Relaxed structures from a DFT study of interstitial O near the interface of amorphous Al2O3 on amorphous InGaZnO4

They can include metastable forms and reference structures, such as a clean host or a free molecule. Learned potentials proposed many of the starting structures, and made any amorphous part.

A periodic cell (Al104Ga40In40O317Zn40), relaxed in HSE06:
541
Lattice="11 11 0 -11 11 0 0 0 25.6374" pbc="T T T"
O -3.418 9.441 0.245
O 7.599 9.523 0.236
O 0.28 20.927 0.225
Ga -2.676 3.747 0.279
O 0.278 9.901 0.289
Ga -2.701 14.828 0.432
In 2.609 3.955 0.474
In 2.585 14.946 0.533
O -5.302 7.17 0.628
Zn -4.11 11.202 0.64
Zn 6.918 11.277 0.648
O 5.716 7.238 0.669
Zn -7.45 11.53 0.675
Zn 3.569 11.541 0.68
O -2.001 5.323 1.041
In -0.025 6.123 1.134
In -7.415 7.52 1.072
In 3.593 7.53 1.068
O 1.408 7.699 1.113
In -1.585 9.07 1.091
Ga -5.303 16.342 1.11
Ga 5.689 16.299 1.09
O 1.404 18.721 1.116
In -1.578 20.094 1.067
O -5.158 14.188 1.18
O 5.847 14.24 1.181
O -1.975 16.371 1.2
In -0.016 17.15 1.16
O 3.848 5.41 1.27
O 3.837 16.401 1.321
O -1.904 2.685 1.598
Zn 0.005 2.884 1.597
O -7.653 9.773 1.553
O 3.356 9.803 1.59
O -7.937 13.209 1.613
O 0.412 0.961 1.714
O 3.083 13.197 1.654
O -1.936 13.694 1.676
Zn -0.024 13.886 1.692
Zn -9.526 9.652 1.826
O 0.389 11.958 1.797
Zn 1.485 9.613 1.859
O 0.943 4.461 2.162
O -5.275 11.27 2.236
O 0.941 15.48 2.192
O 5.808 11.298 2.31
O -1.324 7.498 2.525
O 8.837 10.583 2.499
O -1.299 18.58 2.545
O -2.158 10.511 2.581
Ga -5.172 13.06 2.566
Ga 5.81 13.115 2.573
O -4.594 5.575 2.868
Zn -2.544 5.773 2.899
O -4.607 16.554 2.884
Zn -2.504 16.839 3.042
O -6.652 7.71 3.079
O 4.315 7.696 3.073
Ga 10.407 11.303 3.091
Ga -0.596 11.265 3.171
In -6.659 9.885 3.416
Ga -8.118 13.01 3.414
Zn -2.138 2.853 3.508
O 0.44 9.683 3.514
In 4.3 9.87 3.47
Ga 2.859 13.007 3.451
O 0.452 20.745 3.505
Zn -2.156 13.809 3.593
O 1.111 6.69 3.677
O 1.108 17.725 3.719
O -3.835 12.954 3.83
O 7.176 13.047 3.809
Ga 1.39 4.849 3.943
O -6.367 13.64 3.884
O 4.611 13.668 3.892
Ga -0.224 7.923 3.955
Zn -5.959 15.639 4.012
Zn 5.017 15.688 3.997
Ga 1.372 15.875 3.98
Ga -0.199 18.998 3.965
In 7.409 10.913 4.133
O -8.051 11.326 4.078
O 2.928 11.332 4.14
O -1.703 4.551 4.241
O 1.675 2.984 4.347
Zn 2.914 7.096 4.269
In 6.037 7.318 4.277
In -4.93 7.35 4.319
In -3.497 10.88 4.285
O -1.67 15.495 4.323
Zn 2.939 18.114 4.279
O -4.909 9.409 4.388
O 6.07 9.375 4.385
O 1.644 13.997 4.361
O -0.866 1.463 4.488
O 3.247 5.16 4.555
O -0.892 12.419 4.568
O 3.226 16.17 4.577
Zn 1.643 10.136 5.039
Zn -9.32 10.186 5.032
O -3.069 17.869 4.973
O -3.075 6.933 5.083
O -7.983 8.825 5.14
O 3.023 8.807 5.13
O 8.768 10.069 5.508
Ga -5.278 13.352 5.526
Ga 5.704 13.398 5.513
O -4.787 15.15 5.544
O 6.178 15.199 5.536
Zn 0.145 2.942 5.661
O -0.311 8.067 5.739
O -2.169 10.089 5.694
Zn 0.105 13.927 5.659
O 0.875 4.88 5.849
O -0.354 19.113 5.758
O 6.576 11.869 5.936
O 0.858 15.898 5.889
In -2.732 5.015 5.953
O -4.364 11.869 6.026
In -2.747 15.983 5.989
O -5.941 6.826 6.114
O 5.111 6.813 6.123
In 2.8 4.006 6.343
In 2.785 15.02 6.376
In 9.798 11.528 6.497
O -6.867 13.292 6.564
O 4.133 13.306 6.586
In -2.333 19.224 6.562
Zn 0.327 6.5 6.723
In -2.245 8.216 6.69
O -10.147 10.726 6.72
O 0.911 10.711 6.746
Zn 0.288 17.53 6.72
In -1.148 11.509 6.756
In -7.096 8.295 6.947
In 3.916 8.265 6.938
O -1.251 2.583 7.036
Zn -8.251 11.913 7.127
Zn 2.739 11.91 7.099
O -1.275 13.606 7.098
O 1.502 2.522 7.18
O 1.487 13.531 7.181
O -6.821 10.382 7.323
O 4.187 10.363 7.301
Zn -5.357 5.372 7.363
O -1.547 6.231 7.372
Zn -5.36 16.382 7.412
O -1.609 17.309 7.371
O 1.817 7.635 7.59
O 1.74 18.675 7.619
In 6.375 10.806 7.665
O -3.554 4.415 7.776
O -3.939 8.793 7.835
O 7.064 8.797 7.794
In -4.565 10.81 7.761
O -3.565 15.443 7.823
Ga 0.873 9.235 7.886
Ga 0.833 20.292 7.91
O 3.984 4.481 7.979
O 3.989 15.479 8.011
O 8.441 11.409 8.145
O -2.536 11.413 8.378
O -0.831 8.877 8.47
In 8.093 13.543 8.493
Ga -6.61 13.714 8.536
O -4.943 12.897 8.626
In -2.933 13.57 8.555
Ga 4.406 13.695 8.557
O -0.854 20.054 8.647
O 6.081 12.889 8.657
In 0.261 3.014 8.805
In 0.234 14.038 8.796
Zn -2.419 5.477 9.007
O -6.793 8.304 9.046
O 4.225 8.306 9.037
Zn -2.445 16.541 9.028
O 3.34 12.139 9.09
O -7.672 12.17 9.114
Ga -7.112 10.2 9.203
Ga 3.898 10.193 9.193
O -5.082 6.089 9.251
O 5.921 6.097 9.306
O 1.986 9.733 9.342
O -9.02 9.757 9.348
O -0.028 12.04 9.363
O -0.03 1.09 9.539
O -1.547 3.767 9.628
Zn 2.272 7.569 9.576
In -4.691 8.111 9.649
In 6.312 8.135 9.644
Zn 2.239 18.554 9.574
O -1.539 14.843 9.675
O -5.329 10.397 9.844
O 5.715 10.374 9.789
O 1.682 3.897 10.011
In 9.368 10.93 9.985
Ga -1.012 7.903 10.057
Zn -9.329 11.505 10.128
Zn 1.663 11.52 10.056
O 1.599 14.919 10.058
O -2.665 7.029 10.197
O -2.679 18.084 10.236
Ga -1.009 18.918 10.154
Ga 4.679 16.282 10.311
Ga 4.715 5.279 10.408
O 0.493 6.927 10.378
In -1.602 11.188 10.381
O -6.474 14.42 10.369
O 4.463 14.429 10.379
O 0.465 17.905 10.418
Zn -4.967 12.322 10.533
Zn 6.143 12.232 10.552
O 8.088 12.5 10.58
O -3.044 12.716 10.634
O 3.232 6.418 10.779
O 3.195 17.383 10.754
Ga 2.871 3.022 11.194
O -1.277 9.332 11.24
Ga 2.826 14.049 11.201
O -1.246 20.387 11.308
In 1.211 5.334 11.59
In -1.799 2.853 11.706
O -8.831 12.419 11.704
O 2.145 12.423 11.663
In -1.866 14.004 11.74
In 1.106 16.301 11.662
O -7.617 9.32 11.836
O 3.402 9.364 11.835
Zn -3.454 6.256 11.929
Ga -6.787 7.486 11.949
O -5.102 8.438 11.927
O -5.578 5.901 11.991
Ga 4.238 7.515 11.993
O 5.901 8.476 11.962
Zn -3.48 17.353 12.01
O 5.448 5.917 12.064
O -0.057 3.716 12.237
O -5.773 12.194 12.243
O 5.238 12.235 12.225
Zn -5.986 10.296 12.342
O -0.917 11.946 12.347
O -2.899 4.506 12.374
Zn 5.001 10.34 12.403
O -0.028 14.55 12.38
O 2.873 4.265 12.515
O -2.86 15.635 12.509
O 2.743 15.224 12.596
O -0.895 1.105 12.774
Ga 0.834 12.248 12.914
Ga 0.929 1.264 13.038
Ga -1.202 8.917 13.041
Ga -1.223 19.959 13.108
O -2.693 7.739 13.199
O -2.722 18.802 13.227
Ga -8.738 9.066 13.301
Ga 2.287 9.123 13.303
O 0.546 8.28 13.394
Zn 4.319 15.906 13.395
O 0.512 19.262 13.43
Zn 4.376 4.892 13.484
O 3.27 7.368 13.52
O 3.253 18.303 13.483
O 0.623 5.617 13.628
O 0.329 16.617 13.612
Ga -4.322 8.389 13.737
Ga -4.995 12.991 13.652
Ga 5.912 13.061 13.682
O -3.137 13.179 13.71
Ga 6.671 8.471 13.797
O 1.493 10.764 13.836
O 7.76 13.198 13.786
O -9.489 10.722 13.854
Al 0.058 4.011 14.022
Al -3.248 4.056 14.04
O -4.735 10.143 14.034
O 5.854 14.871 14.016
O 6.242 10.233 14.064
O -5.117 14.774 14.07
Al -3.287 15.102 14.133
Al -0.045 14.969 14.172
O 0.98 2.535 14.312
O 0.477 13.198 14.441
O -1.481 10.001 14.504
Al 0.679 6.99 14.625
O 9.451 9.968 14.587
Al 0.546 17.954 14.654
O -1.555 3.837 14.82
In -1.615 12.132 14.777
In 9.286 12.092 14.78
O -3.524 5.564 15.026
O -1.68 14.772 14.983
O -7.937 9.188 15.078
O 3.055 9.254 15.097
O -3.585 16.605 15.113
O -5.267 7.549 15.185
O 5.692 7.696 15.222
Al -7.41 7.461 15.299
Al 3.675 7.539 15.326
O -5.648 12.404 15.313
O 4.093 16.66 15.347
O 4.166 5.706 15.384
O 5.285 12.471 15.356
O -0.797 7.257 15.539
Al -9.102 10.414 15.589
Al 1.868 10.454 15.587
Al -4.798 10.882 15.632
O -0.86 18.259 15.645
O 1.995 6.783 15.734
Al 6.169 10.97 15.665
O 1.926 17.72 15.681
O 3.051 3.402 15.789
Al -5.188 5.642 15.769
O 3.019 14.334 15.779
Al -1.189 8.989 15.947
O 0.709 15.237 15.882
Al -2.341 6.491 16.006
Al 2.421 15.996 16.043
Al -5.163 16.652 15.979
Al -1.226 19.994 16.044
Al 1.376 2.539 16.055
O 0.67 4.289 16.085
Al 2.462 5.062 16.082
Al 1.289 13.498 16.114
O -3.151 11.32 16.166
O 7.803 11.364 16.223
O -8.846 11.978 16.25
Al -2.424 17.498 16.167
O -2.816 8.252 16.312
O 2.127 11.984 16.318
Al -6.45 13.689 16.308
O 0.422 20.675 16.331
O 8.139 8.293 16.379
O 0.414 9.678 16.367
Al 4.556 13.757 16.398
O -0.486 1.907 16.453
Al -1.17 3.616 16.647
O -5.485 9.688 16.729
O -0.605 12.912 16.66
O 5.491 9.828 16.804
Al -1.425 14.564 16.812
O 5.724 15.085 16.769
Al -4.495 8.167 16.892
Al 6.454 8.286 16.927
O -5.369 15.044 16.871
O -2.045 5.187 17.184
O 8.084 13.865 17.226
O -4.347 6.353 17.332
O -7.098 7.632 17.264
O 3.953 7.721 17.293
O -1.981 16.211 17.277
O -4.431 17.51 17.392
O -3.047 13.761 17.461
Al -3.725 4.375 17.593
O -8.301 10.139 17.642
O 2.697 10.192 17.727
O -6.748 12.716 17.734
Al -6.837 9.281 17.787
Al -3.091 12.028 17.771
Al 7.887 12.215 17.768
O 2.404 16.186 17.828
O 2.535 5.236 17.851
Al 4.166 9.365 17.861
O 4.237 12.934 17.912
O 1.551 2.591 18.025
Al 0.946 20.609 18.029
Al 0.963 9.587 18.082
Al -8.432 12.005 18.06
O 1.486 13.601 18.057
Al -4.2 14.853 18.148
Al 2.573 12.061 18.151
Al 2.755 6.902 18.334
Al 2.656 17.854 18.291
O -0.662 3.547 18.484
O 1.319 18.963 18.489
O -0.834 20.177 18.534
Al -0.113 1.827 18.608
Al 1.181 4.318 18.635
O 1.386 7.956 18.575
O -0.788 9.087 18.627
O -4.528 11.348 18.555
Al -0.174 12.794 18.634
O -0.703 14.564 18.559
O -4.286 8.445 18.679
O 6.701 8.589 18.723
O 6.473 11.62 18.655
O 9.316 11.875 18.746
Al 1.097 15.29 18.731
O -10.135 11.231 18.792
O 0.833 11.212 18.837
O -1.719 11.774 18.817
O 0.147 5.754 18.951
Al -3.792 6.753 19.132
Al -1.592 16.143 19.149
O 0.149 16.797 19.097
Al -3.816 17.866 19.11
Al -1.526 5.061 19.217
Al -0.338 18.529 19.228
O -3.538 4.773 19.316
O -2.052 6.837 19.344
Al -0.289 7.446 19.31
Al -5.952 12.288 19.259
O -2.066 17.94 19.266
O -3.58 15.922 19.38
Al 5.076 12.571 19.458
O -5.21 13.944 19.458
O -6.468 9.355 19.6
O 4.525 9.423 19.649
Al 9.46 10.367 19.645
Al -1.509 10.273 19.704
Al -4.611 9.893 19.774
Al 6.361 10.053 19.798
O -7.665 11.835 19.8
O 3.539 6.761 19.926
O 3.29 11.949 19.902
O 3.401 17.717 19.901
O 1.97 4.244 20.322
O -5.083 6.398 20.325
O 0.498 1.958 20.41
O 0.39 12.91 20.433
O 5.94 13.867 20.439
O 1.831 15.174 20.407
O 6.039 6.566 20.472
O -3.013 10.092 20.511
O 7.98 10.24 20.505
Al -6.214 7.743 20.702
Al -10.034 11.238 20.689
Al 0.95 11.214 20.723
O -4.495 14.038 20.701
Al 4.848 7.873 20.756
O -8.957 9.775 20.826
O -5.375 11.511 20.813
Al 6.117 15.656 20.789
O -1.222 4.708 20.949
O 2.062 9.789 20.882
Al -7.281 10.461 20.904
O 5.538 11.438 20.877
O -1.316 15.822 20.91
Al 3.021 5.496 21.035
O 0.111 7.495 21.04
Al 3.732 10.549 20.951
Al -4.702 15.89 21.003
Al 2.872 16.465 21.033
O 0.025 18.695 20.96
O -0.569 10.385 21.136
O 10.423 10.464 21.073
O -4.87 8.804 21.423
Al 1.362 3.02 21.454
O 6.153 8.934 21.495
Al 1.169 13.964 21.542
O 4.482 4.602 21.636
O 4.316 15.614 21.645
Al -0.094 17.003 21.601
Al 0.083 5.782 21.808
Al 1.67 8.194 21.796
Al 6.559 12.731 21.803
Al 1.621 19.218 21.757
Al -4.29 12.588 21.924
O -7.44 8.188 21.989
O 3.612 8.25 22.032
O 1.672 17.286 22.038
O 1.864 6.286 22.113
Al -3.429 9.562 22.136
Al 7.593 9.695 22.135
O 8.233 13.382 22.223
O -3.825 4.885 22.285
Al -2.145 4.215 22.377
O -2.647 13.318 22.388
O -9.974 11.511 22.499
O 0.986 11.522 22.538
O -8.235 13.467 22.47
Al -1.935 15.185 22.458
O -3.666 15.92 22.463
O 0.505 3.997 22.614
O 2.596 13.547 22.599
O -7.13 10.911 22.69
O 0.066 14.713 22.675
O 3.85 11.002 22.759
Al -0.391 10.271 22.912
Al -6.787 14.382 22.913
Al 4.097 14.422 22.94
Al -0.391 21.29 22.852
O -1.953 9.075 23.008
O 9.058 9.128 22.975
O -4.062 11.032 22.976
O 6.994 11.18 23.012
O -1.19 5.941 23.09
O -5.337 13.399 23.134
O 5.577 13.46 23.116
O -1.145 17.028 23.055
O 0.773 8.889 23.301
Al -8.503 11.87 23.278
Al 2.442 11.897 23.338
O 0.759 19.898 23.269
O -5.976 6.428 23.59
O 5.117 6.481 23.629
Al -6.868 7.883 23.617
Al 4.182 7.923 23.647
Al -4.425 5.755 23.713
Al -5.68 10.783 23.707
Al 5.345 10.872 23.719
Al -1.705 7.46 23.769
Al 8.676 12.723 23.828
Al -4.33 16.808 23.836
Al -1.684 18.523 23.761
Al -2.21 12.799 24.022
O 9.997 11.555 24.145
O -1.673 3.543 24.16
O -3.416 7.159 24.174
O -5.644 9.091 24.229
Al 0.116 3.928 24.296
O 5.373 9.172 24.257
O -0.972 11.537 24.266
O -3.359 18.231 24.263
O -1.707 14.596 24.405
Al 0.095 14.888 24.399
O -6.894 14.482 24.674
O 4.057 14.514 24.708
O 2.821 19.028 24.745
O 2.85 8.05 24.762
O -8.84 11.534 24.931
Al 1.058 8.406 25.027
O 2.141 11.517 24.988
Al -5.283 13.582 25.044
Al 5.714 13.691 25.015
Al 1.048 19.414 25.006
O -4.306 4.603 25.092
O 1.02 5.121 25.201
O -0.723 7.671 25.234
Al -4.436 8.204 25.191
Al 6.571 8.277 25.221
O -5.845 11.779 25.165
O 5.196 11.851 25.206
O -3.515 12.892 25.221
O 7.506 12.987 25.161
O -4.25 15.69 25.231
O 1.022 16.115 25.208
O -0.71 18.687 25.235
O 0.582 2.567 25.307
O 0.597 13.555 25.417
Al 0.453 0.748 25.475
Al 0.455 11.728 25.573
